Relaxed point defects in Gd3Y13O24 (P1)

Each is one defect in a periodic cell, named by the atoms that it adds and removes. Nearby atoms may have rearranged, and its site needn't be the most stable one. Unless it was free, the lattice is the bulk crystal's, which may come from another functional.

One interstitial P atom (Gd6O48PY26, net moment 13 μB), relaxed in r2SCAN with the lattice free:
81
Lattice="-6.2613 -8.7165 0.0129 6.1751 -4.3093 7.5415 6.1504 -4.3143 22.6406" pbc="T T T"
Y -3.179 -7.635 2.315
O 0.728 -2.358 3.795
O -1.873 -6.562 3.884
O -3.782 -8.78 4.308
O 2.689 -3.203 5.731
Gd -2.742 -7.517 5.88
Y 0.356 -3.13 5.888
O 0.652 -5.373 5.97
O -0.488 -8.079 6.052
Y 2.972 -5.427 6.141
O -0.706 -10.889 7.547
O 2.413 -6.993 7.721
Y 0.14 -6.708 7.783
Y 3.216 -2.271 7.761
Gd 5.882 -4.457 7.882
O 3.689 -4.449 8.141
O 0.795 -5.331 9.481
O 0.741 -12.347 9.628
O -0.407 -7.991 9.579
Y -0.083 -10.194 9.688
O 2.16 -9.774 9.73
Y 2.984 -5.87 9.695
O -2.417 -10.095 9.807
O 4.312 -7.727 9.845
O 4.088 -4.54 11.192
Y -0.025 -6.497 11.27
Y 3.24 -8.838 11.545
Y 0.113 -13.158 11.621
O 2.189 -6.797 11.615
Y -2.793 -11.119 11.779
O -0.427 -10.953 11.804
O 2.173 -9.917 13.249
Gd 3.452 -5.673 13.195
O 4.311 -7.881 13.333
O 5.675 -5.273 13.593
Y -0.035 -9.785 13.692
O 2.49 -13.159 15.017
Gd 3.047 -8.691 15.09
O 2.451 -6.393 15.123
O -0.75 -11.304 15.241
O 4.048 -10.709 15.421
O 7.14 -6.844 15.535
Y 6.539 -4.583 15.552
O 0.816 -8.848 15.662
Y 3.378 -12.197 17.013
O 3.909 -7.99 17.081
Y -0.096 -10.208 17.221
Y 3.042 -5.836 17.232
O 5.256 -5.42 17.241
O 1.116 -12.092 17.309
Y 6.131 -7.6 17.412
O 3.886 -10.935 18.804
O 7.404 -6.535 18.877
Y 6.257 -4.538 19.007
Y 3.26 -8.785 19.1
O 5.534 -8.694 19.407
O 1.743 -12.226 20.058
O 5.916 -11.828 20.835
O 5.107 -5.566 20.815
O 3.901 -13.927 20.964
Y 3.719 -11.617 20.994
Gd 6.543 -7.356 20.996
O 8.808 -7.883 21.148
O 2.609 -9.633 21.168
P 1.644 -13.26 21.355
O 5.667 -8.814 22.579
Y 3.162 -15.267 22.9
Y 6.381 -10.95 22.922
O 7.056 -6.374 23.133
O 4.15 -11.167 23.18
Y 3.464 -8.948 23.154
O 3.871 -13.982 24.63
Y 6.519 -7.898 24.589
O 8.9 -7.918 24.676
O 6.895 -10.092 24.944
O 7.134 -13.265 26.335
Y 9.229 -6.49 26.406
O 5.218 -15.5 26.762
Y 6.502 -11.148 26.884
O 8.819 -10.919 26.882
Gd 6.546 -14.417 28.298
